Relaxed structures from a DFT study of interstitial H at the C core of the Frank partial of vacancy type in SiC (P63mc)

They can include metastable forms and reference structures, such as a clean host or a free molecule. Learned potentials proposed many of the starting structures, and made any amorphous part.

The defect in the dipole's cell (C360HSi360, charge +1), relaxed in r2SCAN:
721
Lattice="15.9459 -19.0004 0.0069 16.0182 19.0004 0.1043 0 0 12.3107" pbc="T T T"
C 15.939 -9.074 0.032
C 14.206 -6.493 0.037
C 5.379 4.872 0.03
Si 21.263 -10.878 0.054
C 21.255 -8.992 0.058
Si 19.476 -8.431 0.053
Si 24.8 -8.04 0.067
C 19.486 -6.544 0.069
Si 15.991 -5.932 0.059
Si 21.241 -5.863 0.074
C 16.043 -4.062 0.09
C 21.259 -3.998 0.092
Si 12.583 -3.357 0.073
Si 17.807 -3.438 0.101
C 17.886 -1.565 0.139
C 12.749 -1.532 0.148
Si 16.15 -0.938 0.142
Si 21.364 -0.912 0.146
C 8.976 2.848 0.126
C 14.29 3.405 0.146
C 19.489 3.423 0.148
Si 10.736 3.745 0.139
Si 21.245 3.992 0.142
Si 16.031 4.056 0.141
C 10.683 5.598 0.112
Si 7.112 5.747 0.075
C 16.007 5.929 0.117
C 21.272 5.853 0.104
Si 12.457 6.373 0.112
Si 17.769 6.573 0.111
C 7.125 7.652 0.071
C 12.467 8.25 0.094
C 17.768 8.466 0.089
Si 10.659 8.68 0.086
Si 15.991 9.08 0.089
C 10.664 10.56 0.068
Si 11.061 -0.896 0.17
H 7.145 -0.24 0.206
C 11.087 0.898 0.222
C 16.13 0.927 0.174
Si 14.397 1.545 0.178
Si 19.54 1.552 0.211
C 21.275 0.917 0.297
Si 9.296 1.023 0.278
C 8.046 -3.374 1.342
C 25.256 0.463 1.349
Si 7.994 -5.265 1.434
C 16.771 -16.747 1.499
C 18.608 -14.19 1.547
C 13.227 -14.037 1.512
Si 15.024 -13.485 1.53
C 9.729 -11.101 1.517
Si 13.284 -10.825 1.539
C 7.948 -8.391 1.493
Si 11.52 -8.159 1.531
C 11.533 -6.278 1.541
C 6.177 -5.672 1.478
C 2.642 -2.887 1.464
Si 4.475 -2.286 1.454
Si 24.232 -1.103 1.54
C 4.46 -0.332 1.511
Si 0.769 0.33 1.457
Si 27.18 0.532 1.488
Si 2.646 2.892 1.512
Si 20.391 -13.494 1.567
C 15.04 -11.568 1.552
C 20.396 -11.574 1.584
Si 18.602 -10.987 1.573
C 18.599 -9.091 1.586
C 13.27 -8.934 1.551
C 23.926 -8.747 1.605
Si 16.832 -8.455 1.578
Si 22.12 -8.302 1.601
C 16.851 -6.567 1.597
C 22.122 -6.435 1.611
Si 18.616 -5.935 1.61
Si 13.353 -5.843 1.578
Si 23.869 -5.709 1.602
C 18.655 -4.063 1.635
C 13.417 -3.993 1.617
C 23.848 -3.89 1.598
Si 15.2 -3.424 1.634
Si 20.404 -3.403 1.638
Si 9.867 -3.069 1.558
Si 25.501 -2.976 1.594
C 29.11 -2.933 1.574
C 30.882 -0.303 1.555
C 6.312 2.376 1.595
C 27.359 2.522 1.572
Si 29.178 3.028 1.591
Si 23.872 3.801 1.578
C 8.022 5.218 1.629
C 23.928 5.647 1.589
Si 25.749 6.002 1.605
Si 9.772 6.097 1.644
Si 20.412 6.51 1.641
C 9.795 7.978 1.628
Si 7.981 8.377 1.61
C 15.122 8.421 1.632
C 20.416 8.394 1.62
Si 23.993 8.719 1.605
Si 13.328 8.94 1.629
Si 18.655 9.081 1.624
C 13.32 10.839 1.609
C 18.645 10.982 1.608
Si 11.512 11.297 1.604
Si 22.205 11.412 1.601
Si 16.861 11.637 1.606
C 11.498 13.212 1.592
C 16.848 13.562 1.59
Si 13.218 14.088 1.586
Si 18.646 14.183 1.584
Si 14.968 16.757 1.566
C 15.298 -1.559 1.681
C 20.498 -1.543 1.679
C 10.048 -1.237 1.721
Si 13.577 -0.926 1.696
Si 18.741 -0.936 1.684
C 13.571 0.917 1.727
C 18.698 0.928 1.74
Si 16.962 1.561 1.715
Si 8.026 3.319 1.651
C 11.67 3.309 1.689
C 16.893 3.438 1.683
C 22.088 3.361 1.686
Si 13.408 3.986 1.681
Si 18.64 4.057 1.682
C 13.366 5.835 1.655
C 18.638 5.933 1.653
Si 15.123 6.535 1.652
C 8.858 -0.239 1.794
Si 11.835 1.497 1.756
Si 22.166 1.516 1.874
C 7.56 -0.689 2.148
Si 6.113 0.495 2.057
Si 7.237 -2.571 2.827
Si 24.475 1.276 2.834
C 14.03 -16.69 3.023
Si 15.858 -16.092 3.041
Si 8.853 -7.862 3.033
C 8.847 -5.964 3.002
Si 5.327 -4.939 3.014
C 5.377 -2.964 2.983
C 1.655 -0.318 3.006
Si 3.455 0.319 3.028
C 15.905 -14.168 3.067
Si 17.701 -13.544 3.087
Si 12.376 -13.298 3.053
C 17.714 -11.628 3.107
C 12.382 -11.385 3.074
Si 15.939 -10.966 3.096
Si 21.259 -10.873 3.133
Si 10.636 -10.574 3.059
C 15.938 -9.073 3.11
C 21.253 -8.99 3.136
C 10.605 -8.684 3.065
Si 14.182 -8.37 3.097
Si 19.474 -8.429 3.13
Si 24.8 -8.04 3.145
C 14.205 -6.493 3.117
C 19.486 -6.543 3.147
C 24.803 -6.17 3.141
Si 15.991 -5.932 3.138
Si 10.677 -5.593 3.079
Si 26.523 -5.269 3.137
C 10.731 -3.729 3.117
Si 22.997 -3.315 3.136
C 26.495 -3.34 3.131
Si 28.156 -2.334 3.107
C 23.16 -1.419 3.11
C 28.052 -0.27 3.05
Si 29.945 0.358 3.091
C 3.552 2.263 3.061
Si 5.345 3.022 3.114
C 24.692 3.094 3.097
Si 26.537 3.325 3.119
C 5.352 4.935 3.118
C 26.596 5.247 3.141
Si 23.071 6.329 3.139
C 7.124 7.662 3.149
C 23.075 8.204 3.143
C 10.664 10.561 3.145
C 21.306 10.85 3.143
C 15.975 10.983 3.148
Si 14.175 11.552 3.144
Si 19.543 11.592 3.143
C 14.148 13.493 3.127
C 19.54 13.521 3.126
Si 15.928 14.188 3.125
C 15.897 16.118 3.109
Si 17.714 16.754 3.106
Si 21.241 -5.863 3.152
C 16.043 -4.061 3.169
C 21.259 -3.998 3.169
Si 12.57 -3.353 3.157
Si 17.806 -3.438 3.179
C 17.884 -1.565 3.218
C 12.713 -1.524 3.235
Si 16.147 -0.937 3.223
Si 21.365 -0.912 3.224
C 8.955 2.844 3.202
C 14.29 3.405 3.223
C 19.49 3.423 3.225
Si 10.726 3.74 3.218
Si 21.246 3.992 3.22
Si 16.031 4.056 3.218
C 10.678 5.596 3.189
Si 7.107 5.764 3.157
C 16.007 5.929 3.194
C 21.272 5.853 3.182
Si 12.454 6.371 3.19
Si 17.768 6.573 3.188
C 12.466 8.249 3.172
C 17.767 8.466 3.166
Si 10.659 8.681 3.164
Si 21.321 8.957 3.154
Si 15.99 9.079 3.166
Si 11.008 -0.901 3.274
C 11.006 0.891 3.299
C 16.126 0.928 3.252
Si 14.392 1.546 3.257
Si 19.541 1.553 3.289
C 21.277 0.917 3.374
Si 9.194 1.009 3.417
C 8.014 -3.326 4.439
Si 6.055 0.459 4.43
C 25.256 0.462 4.427
Si 7.981 -5.239 4.519
C 2.62 -2.895 4.537
Si 4.439 -2.282 4.531
C 16.757 -16.745 4.583
C 18.6 -14.181 4.631
C 13.227 -14.037 4.59
Si 15.023 -13.485 4.608
C 15.04 -11.568 4.63
C 9.728 -11.1 4.595
Si 13.284 -10.825 4.617
C 13.269 -8.934 4.629
C 7.946 -8.389 4.572
Si 11.519 -8.156 4.61
C 11.531 -6.275 4.62
C 6.173 -5.67 4.556
Si 24.232 -1.103 4.617
C 4.332 -0.337 4.567
C 30.865 -0.305 4.641
Si 0.739 0.331 4.551
Si 27.179 0.532 4.566
Si 2.627 2.901 4.601
Si 14.961 16.754 4.646
Si 20.379 -13.474 4.664
C 20.392 -11.561 4.671
Si 18.599 -10.981 4.654
C 18.598 -9.087 4.664
C 23.926 -8.745 4.684
Si 16.831 -8.453 4.655
Si 22.12 -8.301 4.679
C 16.851 -6.566 4.674
C 22.122 -6.435 4.689
Si 18.617 -5.935 4.688
Si 13.351 -5.841 4.656
Si 23.869 -5.71 4.68
C 18.656 -4.063 4.712
C 13.413 -3.991 4.695
C 23.849 -3.89 4.676
Si 15.197 -3.422 4.712
Si 20.405 -3.403 4.716
Si 9.833 -3.03 4.651
Si 25.501 -2.976 4.672
C 29.106 -2.935 4.652
C 6.268 2.416 4.659
C 27.358 2.521 4.65
Si 29.177 3.028 4.669
Si 8.005 3.323 4.732
Si 23.873 3.801 4.656
C 8.017 5.223 4.705
C 23.928 5.647 4.667
C 13.365 5.834 4.732
C 18.638 5.933 4.73
Si 25.75 6.002 4.682
Si 9.77 6.098 4.723
Si 15.122 6.535 4.729
Si 20.412 6.51 4.718
C 9.795 7.979 4.706
Si 7.98 8.38 4.69
C 15.121 8.421 4.709
C 20.416 8.394 4.697
Si 23.992 8.72 4.683
Si 13.328 8.94 4.707
Si 18.655 9.08 4.701
C 13.319 10.839 4.687
C 18.643 10.982 4.684
Si 11.511 11.297 4.682
Si 22.205 11.415 4.678
Si 16.858 11.635 4.683
C 11.497 13.212 4.67
C 16.842 13.558 4.666
Si 13.216 14.086 4.663
Si 18.638 14.179 4.662
C 15.288 -1.557 4.757
C 20.499 -1.543 4.756
C 9.948 -1.192 4.828
Si 13.563 -0.924 4.774
Si 18.742 -0.936 4.76
C 13.552 0.919 4.794
C 18.698 0.929 4.816
Si 11.807 1.492 4.835
Si 16.962 1.563 4.79
C 11.668 3.306 4.76
C 16.894 3.438 4.759
C 22.088 3.361 4.764
Si 13.405 3.984 4.756
Si 18.64 4.057 4.759
C 8.736 -0.073 5.008
Si 22.167 1.516 4.952
C 7.255 -0.533 5.505
Si 7.169 -2.492 5.913
Si 24.475 1.276 5.912
C 14.026 -16.69 6.104
Si 15.852 -16.091 6.125
C 15.902 -14.167 6.148
Si 12.376 -13.298 6.132
Si 10.635 -10.573 6.137
C 10.603 -8.682 6.141
Si 8.851 -7.857 6.109
C 8.842 -5.955 6.077
Si 5.316 -4.942 6.088
C 5.344 -2.988 6.052
C 1.656 -0.317 6.091
C 28.048 -0.271 6.132
Si 3.466 0.324 6.096
C 3.545 2.261 6.138
Si 17.697 -13.542 6.17
C 17.712 -11.627 6.188
C 12.381 -11.385 6.152
Si 15.938 -10.965 6.175
Si 21.259 -10.871 6.217
C 15.938 -9.072 6.188
C 21.254 -8.988 6.216
Si 14.182 -8.37 6.174
Si 19.474 -8.428 6.209
Si 24.8 -8.04 6.223
C 14.207 -6.493 6.192
C 19.486 -6.543 6.225
C 24.802 -6.17 6.219
Si 15.992 -5.931 6.214
Si 21.241 -5.863 6.23
Si 10.673 -5.582 6.153
Si 26.523 -5.269 6.216
C 16.044 -4.061 6.244
C 21.26 -3.998 6.247
C 10.722 -3.715 6.19
Si 12.564 -3.346 6.233
Si 22.997 -3.315 6.214
C 26.494 -3.34 6.21
Si 28.155 -2.335 6.187
C 23.161 -1.419 6.188
Si 29.939 0.357 6.176
Si 5.347 2.988 6.183
C 24.692 3.094 6.175
Si 26.537 3.325 6.198
C 5.352 4.921 6.201
C 26.596 5.247 6.219
Si 7.104 5.759 6.238
Si 23.071 6.329 6.216
C 7.123 7.66 6.228
C 12.466 8.249 6.249
C 23.074 8.203 6.22
C 17.767 8.466 6.244
Si 10.659 8.681 6.242
Si 21.32 8.957 6.231
Si 15.99 9.078 6.244
C 10.664 10.561 6.223
C 21.305 10.85 6.219
C 15.975 10.982 6.226
Si 14.174 11.551 6.222
Si 19.54 11.59 6.22
C 14.147 13.492 6.205
C 19.532 13.514 6.202
Si 15.926 14.187 6.203
C 15.895 16.117 6.188
Si 17.711 16.755 6.186
Si 17.806 -3.437 6.256
C 17.884 -1.564 6.292
C 12.697 -1.518 6.309
Si 10.986 -0.884 6.348
Si 16.147 -0.937 6.295
Si 21.365 -0.912 6.301
C 16.124 0.929 6.323
Si 14.388 1.547 6.327
C 8.971 2.857 6.272
C 14.289 3.406 6.297
C 19.49 3.423 6.303
Si 10.725 3.74 6.293
Si 21.245 3.992 6.297
Si 16.03 4.056 6.294
C 10.682 5.597 6.265
C 16.007 5.929 6.271
C 21.272 5.853 6.259
Si 12.455 6.372 6.267
Si 17.768 6.573 6.265
C 11.026 0.905 6.397
Si 19.542 1.553 6.365
C 21.277 0.917 6.451
Si 9.205 1.011 6.48
Si 6.295 0.271 7.372
C 8.006 -3.311 7.506
C 25.255 0.463 7.506
C 7.946 -8.391 7.646
C 6.172 -5.67 7.63
Si 7.978 -5.227 7.591
C 2.625 -2.895 7.615
Si 4.451 -2.298 7.592
C 4.457 -0.342 7.56
Si 0.751 0.33 7.63
Si 27.178 0.532 7.646
C 16.76 -16.746 7.664
C 18.602 -14.186 7.71
C 13.226 -14.037 7.669
Si 15.022 -13.484 7.688
Si 20.386 -13.489 7.742
C 15.039 -11.568 7.708
C 9.728 -11.101 7.672
Si 18.601 -10.985 7.734
Si 13.283 -10.824 7.695
C 18.599 -9.089 7.742
C 13.269 -8.933 7.706
Si 16.832 -8.454 7.733
Si 11.52 -8.155 7.684
C 11.533 -6.274 7.691
Si 13.352 -5.84 7.73
Si 9.829 -3.024 7.728
C 29.107 -2.935 7.731
Si 24.231 -1.103 7.696
C 30.871 -0.305 7.723
C 6.323 2.31 7.67
C 27.357 2.521 7.729
Si 2.634 2.895 7.677
Si 29.176 3.028 7.75
Si 23.872 3.801 7.733
C 23.928 5.647 7.744
C 11.497 13.212 7.748
C 16.843 13.558 7.744
Si 13.217 14.087 7.742
Si 18.639 14.177 7.739
Si 14.964 16.755 7.726
C 20.394 -11.57 7.752
C 23.926 -8.747 7.762
Si 22.121 -8.301 7.758
C 16.852 -6.567 7.751
C 22.122 -6.435 7.767
Si 18.617 -5.935 7.765
Si 23.869 -5.709 7.759
C 18.656 -4.063 7.789
C 13.416 -3.991 7.765
C 23.848 -3.889 7.755
Si 15.199 -3.422 7.786
Si 20.405 -3.403 7.793
Si 25.501 -2.976 7.751
C 15.294 -1.557 7.828
C 20.499 -1.543 7.832
Si 13.571 -0.922 7.842
Si 18.742 -0.936 7.836
Si 8.027 3.308 7.791
C 11.675 3.313 7.837
C 16.893 3.438 7.836
C 22.088 3.361 7.841
Si 13.409 3.987 7.833
Si 18.639 4.057 7.836
C 8.022 5.215 7.781
C 13.368 5.837 7.809
C 18.637 5.933 7.808
Si 25.749 6.002 7.76
Si 9.773 6.095 7.799
Si 15.124 6.536 7.807
Si 20.412 6.51 7.795
C 9.796 7.977 7.783
Si 7.981 8.377 7.768
C 15.122 8.422 7.787
C 20.416 8.393 7.774
Si 23.992 8.719 7.759
Si 13.329 8.94 7.784
Si 18.654 9.079 7.779
C 13.32 10.839 7.765
C 18.643 10.98 7.762
Si 11.511 11.297 7.76
Si 22.205 11.415 7.755
Si 16.858 11.635 7.761
C 9.963 -1.192 7.919
C 13.572 0.921 7.871
C 18.698 0.928 7.891
Si 11.834 1.499 7.907
Si 16.962 1.562 7.864
Si 22.166 1.516 8.03
C 8.769 -0.086 8.124
C 7.292 -0.567 8.669
Si 7.192 -2.523 9.007
Si 24.474 1.276 8.99
C 8.848 -5.966 9.144
C 5.355 -2.997 9.129
Si 3.549 0.317 9.137
C 14.03 -16.69 9.183
Si 15.858 -16.092 9.203
C 15.904 -14.168 9.226
Si 17.7 -13.547 9.247
Si 12.375 -13.298 9.209
C 12.381 -11.385 9.229
Si 10.636 -10.575 9.213
C 10.604 -8.685 9.217
Si 8.853 -7.862 9.181
Si 10.677 -5.589 9.225
Si 5.319 -4.948 9.165
C 1.71 -0.319 9.152
C 28.052 -0.27 9.211
C 3.573 2.246 9.203
Si 5.388 2.918 9.227
C 17.713 -11.631 9.266
Si 15.939 -10.967 9.253
Si 21.262 -10.877 9.293
C 15.939 -9.073 9.265
C 21.255 -8.992 9.293
Si 14.183 -8.37 9.251
Si 19.476 -8.43 9.287
Si 24.8 -8.04 9.301
C 14.207 -6.494 9.268
C 19.487 -6.544 9.303
C 24.803 -6.17 9.297
Si 15.992 -5.932 9.291
Si 21.241 -5.863 9.308
Si 26.524 -5.269 9.294
C 16.045 -4.062 9.32
C 21.259 -3.998 9.325
C 10.735 -3.725 9.257
Si 12.574 -3.35 9.305
Si 17.807 -3.438 9.332
Si 22.996 -3.315 9.292
C 26.496 -3.339 9.288
Si 28.157 -2.334 9.265
C 23.159 -1.419 9.266
Si 29.947 0.357 9.255
C 8.988 2.853 9.349
C 24.691 3.094 9.253
Si 26.536 3.325 9.276
C 5.374 4.877 9.264
C 26.595 5.247 9.297
C 10.685 5.598 9.343
Si 7.111 5.747 9.311
C 16.008 5.929 9.349
C 21.271 5.853 9.337
Si 23.07 6.329 9.293
Si 12.457 6.373 9.345
Si 17.769 6.573 9.344
C 7.125 7.653 9.306
C 12.467 8.25 9.327
C 23.074 8.203 9.297
C 17.767 8.466 9.322
Si 10.66 8.68 9.32
Si 21.32 8.957 9.309
Si 15.991 9.079 9.322
C 10.664 10.56 9.301
C 21.306 10.849 9.297
C 15.976 10.983 9.304
Si 14.175 11.552 9.3
Si 19.54 11.589 9.298
C 14.149 13.494 9.283
C 19.534 13.512 9.28
Si 15.93 14.189 9.281
C 15.904 16.12 9.266
Si 17.726 16.754 9.262
C 17.887 -1.565 9.369
C 12.728 -1.525 9.381
Si 11.029 -0.887 9.413
Si 16.151 -0.937 9.37
Si 21.364 -0.912 9.379
C 16.133 0.928 9.401
Si 14.4 1.547 9.403
Si 19.539 1.552 9.443
C 14.291 3.406 9.376
C 19.488 3.423 9.38
Si 10.735 3.743 9.369
Si 21.245 3.991 9.375
Si 16.032 4.056 9.372
C 11.068 0.904 9.469
C 21.275 0.917 9.529
Si 9.261 1.016 9.549
Si 6.35 0.228 10.407
C 8.038 -3.369 10.572
C 4.508 -0.353 10.639
C 25.255 0.463 10.583
C 16.777 -16.748 10.737
C 13.226 -14.036 10.746
C 9.728 -11.101 10.749
C 7.947 -8.392 10.723
C 6.176 -5.674 10.709
Si 7.992 -5.258 10.663
C 2.637 -2.895 10.694
Si 4.467 -2.304 10.669
Si 0.79 0.329 10.701
Si 27.178 0.532 10.723
Si 2.655 2.885 10.747
C 18.611 -14.195 10.783
Si 15.022 -13.485 10.764
Si 20.399 -13.512 10.809
C 15.039 -11.568 10.785
C 20.399 -11.585 10.823
Si 18.605 -10.991 10.809
Si 13.284 -10.825 10.772
C 18.601 -9.093 10.819
C 13.271 -8.935 10.783
C 23.927 -8.748 10.839
Si 16.833 -8.456 10.81
Si 22.121 -8.302 10.835
Si 11.521 -8.159 10.761
C 16.851 -6.568 10.829
C 22.122 -6.435 10.844
C 11.536 -6.279 10.766
Si 18.617 -5.935 10.843
Si 13.354 -5.843 10.806
Si 23.869 -5.709 10.836
C 13.42 -3.994 10.842
C 23.848 -3.889 10.832
Si 9.856 -3.048 10.795
Si 25.501 -2.976 10.828
C 29.112 -2.932 10.808
Si 24.231 -1.103 10.773
C 30.893 -0.303 10.797
C 6.352 2.274 10.755
C 27.358 2.522 10.806
Si 29.177 3.029 10.826
Si 23.872 3.801 10.811
C 23.928 5.647 10.822
Si 25.749 6.002 10.838
Si 7.982 8.375 10.844
Si 23.992 8.719 10.836
C 13.32 10.84 10.843
C 18.644 10.98 10.841
Si 11.512 11.298 10.838
Si 22.205 11.412 10.833
Si 16.86 11.636 10.839
C 11.499 13.213 10.826
C 16.846 13.56 10.822
Si 13.219 14.088 10.819
Si 18.644 14.178 10.817
Si 14.973 16.758 10.803
C 18.655 -4.063 10.867
Si 15.203 -3.424 10.863
Si 20.404 -3.403 10.871
C 15.306 -1.56 10.906
C 20.498 -1.543 10.911
Si 13.587 -0.925 10.917
Si 18.741 -0.937 10.915
Si 16.962 1.561 10.945
Si 8.033 3.3 10.865
C 11.678 3.313 10.919
C 16.892 3.438 10.915
C 22.087 3.361 10.919
Si 13.412 3.988 10.912
Si 18.639 4.057 10.915
C 8.025 5.208 10.859
C 13.369 5.838 10.888
C 18.637 5.933 10.886
Si 9.774 6.094 10.876
Si 15.125 6.536 10.885
Si 20.412 6.51 10.873
C 9.796 7.976 10.861
C 15.123 8.422 10.865
C 20.416 8.393 10.852
Si 13.329 8.94 10.862
Si 18.655 9.08 10.857
C 10.03 -1.216 10.974
C 13.589 0.918 10.95
C 18.697 0.928 10.971
Si 11.859 1.502 10.979
Si 22.165 1.516 11.108
C 8.855 -0.158 11.168
C 7.455 -0.703 11.573
Si 7.228 -2.586 12.052
Si 24.474 1.276 12.067
C 8.853 -5.975 12.226
Si 5.324 -4.946 12.245
C 5.371 -2.984 12.212
C 1.738 -0.317 12.235
Si 3.599 0.322 12.234
C 14.032 -16.689 12.256
Si 15.862 -16.092 12.274
C 15.906 -14.168 12.3
Si 17.703 -13.548 12.319
Si 12.376 -13.298 12.287
C 17.714 -11.632 12.34
C 12.382 -11.386 12.307
Si 15.939 -10.967 12.329
Si 10.637 -10.576 12.291
C 10.607 -8.686 12.296
Si 14.183 -8.371 12.329
Si 8.855 -7.868 12.261
Si 10.682 -5.6 12.303
C 10.746 -3.74 12.334
Si 28.158 -2.333 12.341
C 23.159 -1.419 12.344
C 28.055 -0.269 12.284
Si 29.951 0.358 12.325
C 3.588 2.245 12.285
Si 5.398 2.905 12.312
C 24.692 3.094 12.33
C 15.91 16.123 12.344
Si 17.737 16.758 12.34
C 24.803 -6.17 12.374
Si 26.524 -5.268 12.371
Si 22.996 -3.315 12.37
C 26.496 -3.339 12.364
Si 26.537 3.325 12.353
C 26.596 5.247 12.374
Si 23.071 6.329 12.372
C 23.075 8.204 12.375
Si 21.321 8.956 12.387
C 21.307 10.849 12.375
C 15.976 10.984 12.382
Si 14.176 11.553 12.378
Si 19.542 11.59 12.376
C 14.151 13.496 12.361
C 19.538 13.515 12.359
Si 15.933 14.192 12.359
